Relaxed structures from a DFT study of an adlayer of WCp on Si-terminated tetragonal WSi2(112)

They can include metastable forms and reference structures, such as a clean host or a free molecule. Learned potentials proposed many of the starting structures, and made any amorphous part.

A slab (C5H5Si80W33), relaxed in rev-vdW-DF2 with the first 64 atoms held:
123
Lattice="12.8777 0 0 -0.055 12.8776 0 0 0 27.5" pbc="T T F"
Si 3.079 3.092 6
Si 9.518 3.092 6
Si 6.285 6.311 6
Si 12.723 6.311 6
Si 3.051 9.531 6
Si 9.49 9.531 6
Si 6.257 12.75 6
Si 12.696 12.75 6
Si 5.51 2.3 6.67
Si 11.949 2.3 6.67
Si 2.277 5.519 6.67
Si 8.715 5.519 6.67
Si 5.482 8.739 6.67
Si 11.921 8.739 6.67
Si 2.249 11.958 6.67
Si 8.688 11.958 6.67
W 1.479 1.485 7.322
W 7.918 1.485 7.322
W 4.685 4.705 7.322
W 11.123 4.705 7.322
W 1.451 7.924 7.322
W 7.89 7.924 7.322
W 4.657 11.144 7.322
W 11.096 11.144 7.322
Si 3.887 0.671 7.973
Si 10.326 0.671 7.973
Si 0.654 3.89 7.973
Si 7.093 3.89 7.973
Si 3.86 7.109 7.973
Si 10.299 7.109 7.973
Si 0.626 10.329 7.973
Si 7.065 10.329 7.973
Si 3.085 3.098 8.643
Si 9.524 3.098 8.643
Si 6.29 6.317 8.643
Si 12.729 6.317 8.643
Si 3.057 9.537 8.643
Si 9.496 9.537 8.643
Si 6.263 12.756 8.643
Si 12.702 12.756 8.643
W 5.493 2.283 9.294
W 11.932 2.283 9.294
W 2.26 5.503 9.294
W 8.699 5.503 9.294
W 5.465 8.722 9.294
W 11.904 8.722 9.294
W 2.232 11.941 9.294
W 8.671 11.941 9.294
Si 1.462 1.469 9.946
Si 7.901 1.469 9.946
Si 4.668 4.688 9.946
Si 11.107 4.688 9.946
Si 1.435 7.907 9.946
Si 7.874 7.907 9.946
Si 4.64 11.127 9.946
Si 11.079 11.127 9.946
Si 3.893 0.676 10.616
Si 10.332 0.676 10.616
Si 0.66 3.896 10.616
Si 7.099 3.896 10.616
Si 3.866 7.115 10.616
Si 10.304 7.115 10.616
Si 0.632 10.335 10.616
Si 7.071 10.335 10.616
W 3.08 3.099 11.289
W 9.513 3.087 11.261
W 6.292 6.305 11.259
W 12.717 6.306 11.255
W 3.043 9.523 11.305
W 9.497 9.533 11.289
W 6.256 12.749 11.268
W 12.689 12.758 11.257
Si 5.513 2.294 11.88
Si 11.947 2.292 11.878
Si 2.269 5.514 11.866
Si 8.708 5.514 11.878
Si 5.483 8.717 11.884
Si 11.914 8.733 11.864
Si 2.228 11.959 11.884
Si 8.686 11.96 11.88
Si 1.424 7.901 12.592
Si 11.082 4.667 12.734
Si 4.643 11.132 12.725
Si 1.451 1.455 12.803
Si 7.895 1.465 12.769
Si 4.671 4.697 12.757
Si 7.858 7.901 12.799
Si 11.085 11.133 12.768
W 3.922 0.691 13.178
W 10.362 0.7 13.181
W 0.671 3.923 13.184
W 7.123 3.923 13.182
W 3.892 7.135 13.188
W 10.328 7.122 13.178
W 0.653 10.363 13.185
W 7.087 10.363 13.177
Si 3.067 3.085 13.898
Si 9.5 3.088 13.881
Si 6.264 6.323 13.884
Si 12.656 6.252 13.923
Si 9.48 9.53 13.9
Si 12.701 12.741 13.883
Si 6.246 12.751 13.884
Si 2.998 9.488 14.042
Si 2.237 5.628 14.345
Si 12.004 8.717 14.34
Si 5.513 2.406 14.388
Si 11.936 2.413 14.387
Si 8.752 5.582 14.39
Si 5.446 8.905 14.38
Si 2.368 11.963 14.382
Si 8.717 12.038 14.387
W 1.386 7.887 15.172
C 2.601 8.219 17.122
H 3.659 8.47 17.108
C 1.518 9.154 17.108
H 1.61 10.237 17.076
C 2.046 6.903 17.185
C 0.619 7.021 17.196
C 0.293 8.414 17.168
H 2.611 5.978 17.271
H 12.787 6.199 17.251
H 12.173 8.837 17.25

A slab (C5H5Si80W33), relaxed in rev-vdW-DF2 with the first 64 atoms held:
123
Lattice="12.8777 0 0 -0.055 12.8776 0 0 0 27.5" pbc="T T F"
Si 3.079 3.092 6
Si 9.518 3.092 6
Si 6.285 6.311 6
Si 12.723 6.311 6
Si 3.051 9.531 6
Si 9.49 9.531 6
Si 6.257 12.75 6
Si 12.696 12.75 6
Si 5.51 2.3 6.67
Si 11.949 2.3 6.67
Si 2.277 5.519 6.67
Si 8.715 5.519 6.67
Si 5.482 8.739 6.67
Si 11.921 8.739 6.67
Si 2.249 11.958 6.67
Si 8.688 11.958 6.67
W 1.479 1.485 7.322
W 7.918 1.485 7.322
W 4.685 4.705 7.322
W 11.123 4.705 7.322
W 1.451 7.924 7.322
W 7.89 7.924 7.322
W 4.657 11.144 7.322
W 11.096 11.144 7.322
Si 3.887 0.671 7.973
Si 10.326 0.671 7.973
Si 0.654 3.89 7.973
Si 7.093 3.89 7.973
Si 3.86 7.109 7.973
Si 10.299 7.109 7.973
Si 0.626 10.329 7.973
Si 7.065 10.329 7.973
Si 3.085 3.098 8.643
Si 9.524 3.098 8.643
Si 6.29 6.317 8.643
Si 12.729 6.317 8.643
Si 3.057 9.537 8.643
Si 9.496 9.537 8.643
Si 6.263 12.756 8.643
Si 12.702 12.756 8.643
W 5.493 2.283 9.294
W 11.932 2.283 9.294
W 2.26 5.503 9.294
W 8.699 5.503 9.294
W 5.465 8.722 9.294
W 11.904 8.722 9.294
W 2.232 11.941 9.294
W 8.671 11.941 9.294
Si 1.462 1.469 9.946
Si 7.901 1.469 9.946
Si 4.668 4.688 9.946
Si 11.107 4.688 9.946
Si 1.435 7.907 9.946
Si 7.874 7.907 9.946
Si 4.64 11.127 9.946
Si 11.079 11.127 9.946
Si 3.893 0.676 10.616
Si 10.332 0.676 10.616
Si 0.66 3.896 10.616
Si 7.099 3.896 10.616
Si 3.866 7.115 10.616
Si 10.304 7.115 10.616
Si 0.632 10.335 10.616
Si 7.071 10.335 10.616
W 3.081 3.099 11.289
W 9.513 3.087 11.261
W 6.292 6.304 11.257
W 12.717 6.305 11.255
W 3.044 9.523 11.306
W 9.497 9.533 11.289
W 6.255 12.749 11.268
W 12.689 12.758 11.259
Si 5.512 2.297 11.88
Si 11.944 2.293 11.878
Si 2.271 5.513 11.865
Si 8.707 5.517 11.878
Si 5.483 8.718 11.884
Si 11.916 8.732 11.865
Si 2.227 11.959 11.884
Si 8.682 11.961 11.88
Si 1.427 7.898 12.592
Si 11.086 4.662 12.734
Si 4.647 11.129 12.725
Si 1.455 1.452 12.8
Si 7.897 1.463 12.77
Si 4.673 4.695 12.767
Si 7.86 7.895 12.803
Si 11.088 11.131 12.758
W 3.922 0.692 13.177
W 10.36 0.701 13.182
W 0.668 3.92 13.18
W 7.122 3.925 13.181
W 3.893 7.136 13.185
W 10.33 7.125 13.182
W 0.652 10.361 13.188
W 7.086 10.364 13.178
Si 3.076 3.082 13.899
Si 9.514 3.075 13.88
Si 12.662 6.246 13.922
Si 6.275 6.317 13.882
Si 9.482 9.521 13.899
Si 6.256 12.742 13.884
Si 12.708 12.73 13.884
Si 3.008 9.477 14.043
Si 2.249 5.612 14.343
Si 12.02 8.706 14.342
Si 5.572 2.346 14.387
Si 12.008 2.34 14.39
Si 8.825 5.51 14.388
Si 5.488 8.856 14.383
Si 2.419 11.921 14.379
Si 8.778 11.977 14.389
W 1.4 7.871 15.172
C 2.625 8.16 17.121
H 3.69 8.38 17.104
C 1.567 9.124 17.114
H 1.69 10.205 17.088
H 12.757 6.213 17.246
C 2.034 6.859 17.179
C 0.611 7.016 17.193
C 0.324 8.417 17.172
H 2.573 5.918 17.263
H 12.215 8.866 17.256

A slab (C10H10Si80W34), relaxed in rev-vdW-DF2 with the first 64 atoms held:
134
Lattice="12.8777 0 0 -0.055 12.8776 0 0 0 27.5" pbc="T T F"
Si 3.079 3.092 6
Si 9.518 3.092 6
Si 6.285 6.311 6
Si 12.723 6.311 6
Si 3.051 9.531 6
Si 9.49 9.531 6
Si 6.257 12.75 6
Si 12.696 12.75 6
Si 5.51 2.3 6.67
Si 11.949 2.3 6.67
Si 2.277 5.519 6.67
Si 8.715 5.519 6.67
Si 5.482 8.739 6.67
Si 11.921 8.739 6.67
Si 2.249 11.958 6.67
Si 8.688 11.958 6.67
W 1.479 1.485 7.322
W 7.918 1.485 7.322
W 4.685 4.705 7.322
W 11.123 4.705 7.322
W 1.451 7.924 7.322
W 7.89 7.924 7.322
W 4.657 11.144 7.322
W 11.096 11.144 7.322
Si 3.887 0.671 7.973
Si 10.326 0.671 7.973
Si 0.654 3.89 7.973
Si 7.093 3.89 7.973
Si 3.86 7.109 7.973
Si 10.299 7.109 7.973
Si 0.626 10.329 7.973
Si 7.065 10.329 7.973
Si 3.085 3.098 8.643
Si 9.524 3.098 8.643
Si 6.29 6.317 8.643
Si 12.729 6.317 8.643
Si 3.057 9.537 8.643
Si 9.496 9.537 8.643
Si 6.263 12.756 8.643
Si 12.702 12.756 8.643
W 5.493 2.283 9.294
W 11.932 2.283 9.294
W 2.26 5.503 9.294
W 8.699 5.503 9.294
W 5.465 8.722 9.294
W 11.904 8.722 9.294
W 2.232 11.941 9.294
W 8.671 11.941 9.294
Si 1.462 1.469 9.946
Si 7.901 1.469 9.946
Si 4.668 4.688 9.946
Si 11.107 4.688 9.946
Si 1.435 7.907 9.946
Si 7.874 7.907 9.946
Si 4.64 11.127 9.946
Si 11.079 11.127 9.946
Si 3.893 0.676 10.616
Si 10.332 0.676 10.616
Si 0.66 3.896 10.616
Si 7.099 3.896 10.616
Si 3.866 7.115 10.616
Si 10.304 7.115 10.616
Si 0.632 10.335 10.616
Si 7.071 10.335 10.616
W 3.08 3.089 11.33
W 9.518 3.089 11.33
W 6.279 6.319 11.257
W 12.718 6.318 11.256
W 3.048 9.533 11.283
W 9.487 9.533 11.283
W 6.26 12.739 11.252
W 12.7 12.739 11.251
Si 5.502 2.28 11.88
Si 11.941 2.28 11.88
Si 2.25 5.53 11.882
Si 8.689 5.53 11.882
Si 5.49 8.725 11.875
Si 11.928 8.725 11.875
Si 2.239 11.948 11.864
Si 8.678 11.948 11.865
Si 1.449 1.463 12.603
Si 7.887 1.464 12.603
Si 4.698 4.702 12.709
Si 11.138 4.701 12.71
Si 4.627 11.117 12.714
Si 11.065 11.118 12.714
Si 1.422 7.888 12.822
Si 7.862 7.888 12.823
W 3.919 0.673 13.183
W 10.358 0.675 13.182
W 0.673 3.921 13.185
W 7.112 3.922 13.185
W 3.898 7.13 13.177
W 10.338 7.13 13.177
W 0.641 10.364 13.185
W 7.081 10.365 13.187
Si 6.29 6.293 13.888
Si 12.729 6.293 13.888
Si 3.028 9.52 13.897
Si 9.467 9.521 13.897
Si 6.181 12.698 13.94
Si 12.62 12.698 13.938
Si 3.052 3.03 14.058
Si 9.491 3.028 14.057
Si 2.211 12.06 14.345
Si 8.651 12.064 14.346
Si 5.598 2.3 14.361
Si 12.042 2.296 14.361
Si 2.486 5.447 14.358
Si 8.928 5.445 14.358
Si 5.436 8.896 14.375
Si 11.874 8.896 14.375
W 1.441 1.437 15.18
W 7.869 1.443 15.179
C 2.725 1.411 17.106
H 3.809 1.362 17.052
C 9.133 1.606 17.112
H 10.214 1.724 17.073
C 1.936 2.605 17.134
C 8.174 2.669 17.126
H 2.313 3.625 17.12
H 8.397 3.733 17.106
C 1.839 0.286 17.175
C 8.424 0.365 17.179
C 7.024 0.658 17.211
C 0.501 0.786 17.215
C 6.872 2.082 17.195
C 0.563 2.218 17.201
H 12.475 0.182 17.274
H 5.937 2.631 17.282
H 12.597 2.9 17.275
H 2.076 12.119 17.251
H 8.814 12.253 17.255
H 6.168 12.802 17.267

A slab (C10H10Si80W34), relaxed in rev-vdW-DF2 with the first 64 atoms held:
134
Lattice="12.8777 0 0 -0.055 12.8776 0 0 0 27.5" pbc="T T F"
Si 3.079 3.092 6
Si 9.518 3.092 6
Si 6.285 6.311 6
Si 12.723 6.311 6
Si 3.051 9.531 6
Si 9.49 9.531 6
Si 6.257 12.75 6
Si 12.696 12.75 6
Si 5.51 2.3 6.67
Si 11.949 2.3 6.67
Si 2.277 5.519 6.67
Si 8.715 5.519 6.67
Si 5.482 8.739 6.67
Si 11.921 8.739 6.67
Si 2.249 11.958 6.67
Si 8.688 11.958 6.67
W 1.479 1.485 7.322
W 7.918 1.485 7.322
W 4.685 4.705 7.322
W 11.123 4.705 7.322
W 1.451 7.924 7.322
W 7.89 7.924 7.322
W 4.657 11.144 7.322
W 11.096 11.144 7.322
Si 3.887 0.671 7.973
Si 10.326 0.671 7.973
Si 0.654 3.89 7.973
Si 7.093 3.89 7.973
Si 3.86 7.109 7.973
Si 10.299 7.109 7.973
Si 0.626 10.329 7.973
Si 7.065 10.329 7.973
Si 3.085 3.098 8.643
Si 9.524 3.098 8.643
Si 6.29 6.317 8.643
Si 12.729 6.317 8.643
Si 3.057 9.537 8.643
Si 9.496 9.537 8.643
Si 6.263 12.756 8.643
Si 12.702 12.756 8.643
W 5.493 2.283 9.294
W 11.932 2.283 9.294
W 2.26 5.503 9.294
W 8.699 5.503 9.294
W 5.465 8.722 9.294
W 11.904 8.722 9.294
W 2.232 11.941 9.294
W 8.671 11.941 9.294
Si 1.462 1.469 9.946
Si 7.901 1.469 9.946
Si 4.668 4.688 9.946
Si 11.107 4.688 9.946
Si 1.435 7.907 9.946
Si 7.874 7.907 9.946
Si 4.64 11.127 9.946
Si 11.079 11.127 9.946
Si 3.893 0.676 10.616
Si 10.332 0.676 10.616
Si 0.66 3.896 10.616
Si 7.099 3.896 10.616
Si 3.866 7.115 10.616
Si 10.304 7.115 10.616
Si 0.632 10.335 10.616
Si 7.071 10.335 10.616
W 3.08 3.089 11.33
W 9.519 3.089 11.33
W 6.279 6.319 11.256
W 12.718 6.318 11.256
W 3.048 9.533 11.284
W 9.487 9.533 11.283
W 6.261 12.739 11.252
W 12.7 12.739 11.251
Si 5.502 2.28 11.881
Si 11.941 2.28 11.88
Si 2.25 5.53 11.882
Si 8.689 5.53 11.882
Si 5.49 8.724 11.875
Si 11.929 8.724 11.875
Si 2.239 11.948 11.864
Si 8.678 11.948 11.864
Si 1.449 1.464 12.603
Si 7.887 1.464 12.603
Si 4.698 4.702 12.71
Si 11.138 4.701 12.71
Si 4.627 11.118 12.713
Si 11.065 11.118 12.713
Si 1.422 7.888 12.822
Si 7.861 7.887 12.823
W 3.919 0.673 13.184
W 10.358 0.674 13.182
W 0.673 3.921 13.185
W 7.112 3.921 13.185
W 3.898 7.13 13.177
W 10.338 7.13 13.177
W 0.641 10.364 13.186
W 7.081 10.365 13.187
Si 6.29 6.293 13.888
Si 12.729 6.293 13.888
Si 3.027 9.521 13.897
Si 9.466 9.52 13.897
Si 6.182 12.698 13.94
Si 12.621 12.698 13.938
Si 3.053 3.03 14.058
Si 9.491 3.029 14.055
Si 2.211 12.06 14.344
Si 8.652 12.064 14.345
Si 5.6 2.299 14.363
Si 12.043 2.296 14.362
Si 2.483 5.449 14.358
Si 8.928 5.445 14.358
Si 5.431 8.901 14.374
Si 11.87 8.901 14.375
W 1.443 1.436 15.18
W 7.874 1.442 15.179
H 3.814 1.328 17.046
C 2.731 1.392 17.104
C 9.153 1.581 17.103
H 10.235 1.679 17.056
C 1.96 2.597 17.134
C 8.212 2.661 17.127
H 2.351 3.612 17.121
H 8.456 3.72 17.107
C 1.829 0.28 17.174
C 8.422 0.352 17.174
C 7.029 0.67 17.215
C 0.499 0.799 17.216
C 6.901 2.097 17.202
C 0.582 2.23 17.203
H 2.051 12.109 17.248
H 8.795 12.233 17.247
H 12.466 0.208 17.278
H 5.977 2.662 17.292
H 12.626 2.924 17.276
H 6.159 12.829 17.276

A slab (C10H10Si80W34), relaxed in rev-vdW-DF2 with the first 64 atoms held:
134
Lattice="12.8777 0 0 -0.055 12.8776 0 0 0 27.5" pbc="T T F"
Si 3.079 3.092 6
Si 9.518 3.092 6
Si 6.285 6.311 6
Si 12.723 6.311 6
Si 3.051 9.531 6
Si 9.49 9.531 6
Si 6.257 12.75 6
Si 12.696 12.75 6
Si 5.51 2.3 6.67
Si 11.949 2.3 6.67
Si 2.277 5.519 6.67
Si 8.715 5.519 6.67
Si 5.482 8.739 6.67
Si 11.921 8.739 6.67
Si 2.249 11.958 6.67
Si 8.688 11.958 6.67
W 1.479 1.485 7.322
W 7.918 1.485 7.322
W 4.685 4.705 7.322
W 11.123 4.705 7.322
W 1.451 7.924 7.322
W 7.89 7.924 7.322
W 4.657 11.144 7.322
W 11.096 11.144 7.322
Si 3.887 0.671 7.973
Si 10.326 0.671 7.973
Si 0.654 3.89 7.973
Si 7.093 3.89 7.973
Si 3.86 7.109 7.973
Si 10.299 7.109 7.973
Si 0.626 10.329 7.973
Si 7.065 10.329 7.973
Si 3.085 3.098 8.643
Si 9.524 3.098 8.643
Si 6.29 6.317 8.643
Si 12.729 6.317 8.643
Si 3.057 9.537 8.643
Si 9.496 9.537 8.643
Si 6.263 12.756 8.643
Si 12.702 12.756 8.643
W 5.493 2.283 9.294
W 11.932 2.283 9.294
W 2.26 5.503 9.294
W 8.699 5.503 9.294
W 5.465 8.722 9.294
W 11.904 8.722 9.294
W 2.232 11.941 9.294
W 8.671 11.941 9.294
Si 1.462 1.469 9.946
Si 7.901 1.469 9.946
Si 4.668 4.688 9.946
Si 11.107 4.688 9.946
Si 1.435 7.907 9.946
Si 7.874 7.907 9.946
Si 4.64 11.127 9.946
Si 11.079 11.127 9.946
Si 3.893 0.676 10.616
Si 10.332 0.676 10.616
Si 0.66 3.896 10.616
Si 7.099 3.896 10.616
Si 3.866 7.115 10.616
Si 10.304 7.115 10.616
Si 0.632 10.335 10.616
Si 7.071 10.335 10.616
W 3.076 3.093 11.33
W 9.52 3.088 11.283
W 6.291 6.306 11.257
W 12.712 6.315 11.251
W 3.048 9.532 11.33
W 9.492 9.528 11.284
W 6.264 12.745 11.257
W 12.684 12.754 11.252
Si 5.521 2.274 11.882
Si 11.938 2.29 11.865
Si 2.256 5.512 11.88
Si 8.701 5.527 11.875
Si 5.493 8.713 11.882
Si 11.91 8.729 11.864
Si 2.229 11.95 11.88
Si 8.674 11.966 11.875
Si 1.458 1.454 12.603
Si 1.43 7.894 12.603
Si 4.68 4.719 12.71
Si 11.098 4.673 12.714
Si 11.07 11.113 12.714
Si 4.654 11.157 12.709
Si 7.882 1.456 12.823
Si 7.855 7.895 12.822
W 3.919 0.69 13.185
W 10.363 0.686 13.187
W 0.658 3.922 13.183
W 7.113 3.929 13.177
W 3.891 7.128 13.186
W 10.333 7.123 13.185
W 0.629 10.36 13.182
W 7.086 10.367 13.177
Si 9.508 3.068 13.897
Si 12.671 6.237 13.937
Si 6.267 6.317 13.888
Si 9.48 9.508 13.898
Si 12.645 12.673 13.94
Si 6.238 12.756 13.889
Si 3.014 3.064 14.057
Si 2.99 9.504 14.058
Si 12.057 2.262 14.348
Si 12.02 8.703 14.344
Si 5.432 2.516 14.357
Si 8.875 5.471 14.375
Si 2.269 5.615 14.362
Si 5.412 8.944 14.359
Si 8.841 11.916 14.375
Si 2.251 12.044 14.359
W 1.441 1.432 15.179
W 1.401 7.889 15.179
H 1.256 10.258 17.047
C 2.676 1.715 17.123
H 3.743 1.926 17.099
C 1.624 2.686 17.117
H 1.754 3.765 17.084
C 2.555 8.423 17.134
H 3.563 8.83 17.121
C 1.338 9.175 17.105
C 2.075 0.419 17.189
C 0.653 0.587 17.211
C 0.375 1.99 17.185
C 0.779 6.935 17.216
C 2.209 7.04 17.202
C 0.24 8.257 17.175
H 12.065 8.518 17.249
H 12.269 2.445 17.264
H 0.202 6.014 17.277
H 2.915 6.217 17.273
H 2.559 12.356 17.272
H 12.734 12.671 17.266

A slab (C15H15Si80W35), relaxed in rev-vdW-DF2 with the first 64 atoms held:
145
Lattice="12.8777 0 0 -0.055 12.8776 0 0 0 27.5" pbc="T T F"
Si 3.079 3.092 6
Si 9.518 3.092 6
Si 6.285 6.311 6
Si 12.723 6.311 6
Si 3.051 9.531 6
Si 9.49 9.531 6
Si 6.257 12.75 6
Si 12.696 12.75 6
Si 5.51 2.3 6.67
Si 11.949 2.3 6.67
Si 2.277 5.519 6.67
Si 8.715 5.519 6.67
Si 5.482 8.739 6.67
Si 11.921 8.739 6.67
Si 2.249 11.958 6.67
Si 8.688 11.958 6.67
W 1.479 1.485 7.322
W 7.918 1.485 7.322
W 4.685 4.705 7.322
W 11.123 4.705 7.322
W 1.451 7.924 7.322
W 7.89 7.924 7.322
W 4.657 11.144 7.322
W 11.096 11.144 7.322
Si 3.887 0.671 7.973
Si 10.326 0.671 7.973
Si 0.654 3.89 7.973
Si 7.093 3.89 7.973
Si 3.86 7.109 7.973
Si 10.299 7.109 7.973
Si 0.626 10.329 7.973
Si 7.065 10.329 7.973
Si 3.085 3.098 8.643
Si 9.524 3.098 8.643
Si 6.29 6.317 8.643
Si 12.729 6.317 8.643
Si 3.057 9.537 8.643
Si 9.496 9.537 8.643
Si 6.263 12.756 8.643
Si 12.702 12.756 8.643
W 5.493 2.283 9.294
W 11.932 2.283 9.294
W 2.26 5.503 9.294
W 8.699 5.503 9.294
W 5.465 8.722 9.294
W 11.904 8.722 9.294
W 2.232 11.941 9.294
W 8.671 11.941 9.294
Si 1.462 1.469 9.946
Si 7.901 1.469 9.946
Si 4.668 4.688 9.946
Si 11.107 4.688 9.946
Si 1.435 7.907 9.946
Si 7.874 7.907 9.946
Si 4.64 11.127 9.946
Si 11.079 11.127 9.946
Si 3.893 0.676 10.616
Si 10.332 0.676 10.616
Si 0.66 3.896 10.616
Si 7.099 3.896 10.616
Si 3.866 7.115 10.616
Si 10.304 7.115 10.616
Si 0.632 10.335 10.616
Si 7.071 10.335 10.616
W 6.275 6.313 11.248
W 12.698 12.741 11.247
W 6.258 12.752 11.245
W 3.075 3.084 11.322
W 12.729 6.317 11.254
W 3.054 9.533 11.305
W 9.482 9.527 11.323
W 9.524 3.098 11.353
Si 5.496 2.278 11.879
Si 11.941 2.281 11.884
Si 2.245 5.528 11.883
Si 8.696 5.512 11.885
Si 5.474 8.729 11.869
Si 11.931 8.708 11.882
Si 2.239 11.95 11.868
Si 8.665 11.944 11.881
Si 1.446 1.467 12.602
Si 7.893 1.46 12.611
Si 7.872 7.89 12.603
Si 4.683 4.682 12.673
Si 11.141 4.722 12.705
Si 4.641 11.127 12.718
Si 11.073 11.14 12.673
Si 1.416 7.888 12.869
W 3.92 0.672 13.183
W 10.35 0.667 13.18
W 0.671 3.921 13.183
W 7.091 3.913 13.181
W 3.902 7.114 13.18
W 10.33 7.127 13.182
W 0.632 10.37 13.179
W 7.067 10.361 13.184
Si 6.242 6.233 13.929
Si 12.703 6.292 13.899
Si 3.045 9.524 13.91
Si 6.197 12.689 13.945
Si 12.62 12.707 13.929
Si 3.05 3.015 14.057
Si 9.496 3.067 14.06
Si 9.413 9.499 14.058
Si 5.604 2.277 14.364
Si 12.006 2.328 14.357
Si 2.533 5.405 14.352
Si 8.749 5.576 14.358
Si 5.582 8.71 14.351
Si 11.808 8.992 14.352
Si 2.219 12.058 14.351
Si 8.666 12.055 14.366
W 1.404 1.459 15.175
W 7.896 1.471 15.181
W 7.858 7.846 15.175
H 9.718 3.109 17.041
H 1.281 3.836 17.047
H 9.971 0.414 17.142
C 2.563 1.991 17.123
H 3.57 2.403 17.102
C 8.904 2.389 17.096
C 7.511 2.701 17.123
C 1.353 2.753 17.101
H 7.077 3.696 17.07
C 9.127 7.976 17.11
H 10.209 8.074 17.073
C 8.184 9.054 17.126
H 8.434 10.112 17.107
C 7.722 0.4 17.248
C 0.784 0.509 17.214
C 2.214 0.608 17.194
C 9.037 0.97 17.157
C 6.779 1.47 17.231
C 0.253 1.836 17.172
H 8.822 5.753 17.248
C 8.391 6.748 17.169
C 6.996 7.068 17.202
C 6.87 8.494 17.194
H 5.701 1.365 17.328
H 12.081 2.105 17.256
H 6.173 6.358 17.255
H 5.941 9.052 17.275
H 7.43 12.222 17.349
H 0.156 12.464 17.278
H 2.855 12.653 17.259

A slab (C15H15Si80W35), relaxed in rev-vdW-DF2 with the first 64 atoms held:
145
Lattice="12.8777 0 0 -0.055 12.8776 0 0 0 27.5" pbc="T T F"
Si 3.079 3.092 6
Si 9.518 3.092 6
Si 6.285 6.311 6
Si 12.723 6.311 6
Si 3.051 9.531 6
Si 9.49 9.531 6
Si 6.257 12.75 6
Si 12.696 12.75 6
Si 5.51 2.3 6.67
Si 11.949 2.3 6.67
Si 2.277 5.519 6.67
Si 8.715 5.519 6.67
Si 5.482 8.739 6.67
Si 11.921 8.739 6.67
Si 2.249 11.958 6.67
Si 8.688 11.958 6.67
W 1.479 1.485 7.322
W 7.918 1.485 7.322
W 4.685 4.705 7.322
W 11.123 4.705 7.322
W 1.451 7.924 7.322
W 7.89 7.924 7.322
W 4.657 11.144 7.322
W 11.096 11.144 7.322
Si 3.887 0.671 7.973
Si 10.326 0.671 7.973
Si 0.654 3.89 7.973
Si 7.093 3.89 7.973
Si 3.86 7.109 7.973
Si 10.299 7.109 7.973
Si 0.626 10.329 7.973
Si 7.065 10.329 7.973
Si 3.085 3.098 8.643
Si 9.524 3.098 8.643
Si 6.29 6.317 8.643
Si 12.729 6.317 8.643
Si 3.057 9.537 8.643
Si 9.496 9.537 8.643
Si 6.263 12.756 8.643
Si 12.702 12.756 8.643
W 5.493 2.283 9.294
W 11.932 2.283 9.294
W 2.26 5.503 9.294
W 8.699 5.503 9.294
W 5.465 8.722 9.294
W 11.904 8.722 9.294
W 2.232 11.941 9.294
W 8.671 11.941 9.294
Si 1.462 1.469 9.946
Si 7.901 1.469 9.946
Si 4.668 4.688 9.946
Si 11.107 4.688 9.946
Si 1.435 7.907 9.946
Si 7.874 7.907 9.946
Si 4.64 11.127 9.946
Si 11.079 11.127 9.946
Si 3.893 0.676 10.616
Si 10.332 0.676 10.616
Si 0.66 3.896 10.616
Si 7.099 3.896 10.616
Si 3.866 7.115 10.616
Si 10.304 7.115 10.616
Si 0.632 10.335 10.616
Si 7.071 10.335 10.616
W 9.507 3.091 11.249
W 3.085 3.089 11.274
W 6.299 6.3 11.258
W 12.719 6.296 11.277
W 3.049 9.527 11.326
W 9.492 9.531 11.315
W 6.243 12.757 11.252
W 12.696 12.765 11.279
Si 11.934 2.307 11.838
Si 5.522 2.289 11.877
Si 2.265 5.502 11.877
Si 8.709 5.498 11.936
Si 5.481 8.717 11.869
Si 11.902 8.705 11.892
Si 2.227 11.963 11.879
Si 8.655 11.966 11.874
Si 11.09 4.69 12.623
Si 1.424 7.897 12.609
Si 7.884 7.896 12.603
Si 4.661 4.685 12.736
Si 4.675 11.145 12.71
Si 11.1 11.128 12.723
Si 7.869 1.442 12.798
Si 1.467 1.466 12.775
W 3.917 0.702 13.182
W 10.343 0.687 13.157
W 0.679 3.926 13.181
W 7.115 3.914 13.192
W 3.895 7.117 13.184
W 10.326 7.109 13.229
W 0.642 10.35 13.187
W 7.082 10.36 13.168
Si 9.456 3.035 13.883
Si 3.046 3.095 13.895
Si 6.257 6.262 13.948
Si 6.253 12.732 13.888
Si 12.698 12.717 13.899
Si 3.05 9.496 14.001
Si 9.47 9.491 14.008
Si 12.632 6.214 14.188
Si 11.965 2.329 14.268
Si 5.576 8.713 14.332
Si 2.444 11.904 14.349
Si 5.447 2.494 14.377
Si 2.226 5.656 14.362
Si 12.034 8.702 14.373
Si 8.872 11.914 14.354
Si 8.776 5.578 14.549
W 11.083 4.479 15.22
W 1.463 7.966 15.202
W 7.845 7.974 15.172
H 11.992 1.907 16.786
H 3.491 9.656 16.804
H 7.017 10.412 16.819
H 9.361 2.534 16.861
C 11.578 2.912 16.875
H 9.644 9.803 16.886
H 0.91 10.429 16.898
C 10.187 3.232 16.983
C 2.637 8.998 16.951
C 8.822 9.097 16.992
C 1.273 9.413 17.025
C 7.436 9.422 16.974
C 12.327 4.111 17.125
H 0.534 4.175 17.115
H 3.563 6.958 17.149
H 9.874 7.145 17.215
C 2.676 7.585 17.152
C 8.939 7.69 17.186
C 6.69 8.217 17.192
C 10.081 4.608 17.341
C 7.617 7.141 17.322
H 5.612 8.145 17.302
C 0.469 8.26 17.296
C 11.397 5.155 17.432
C 1.337 7.13 17.374
H 7.349 6.107 17.527
H 12.272 8.267 17.456
H 9.154 5.113 17.579
H 1.054 6.111 17.607
H 11.652 6.163 17.738
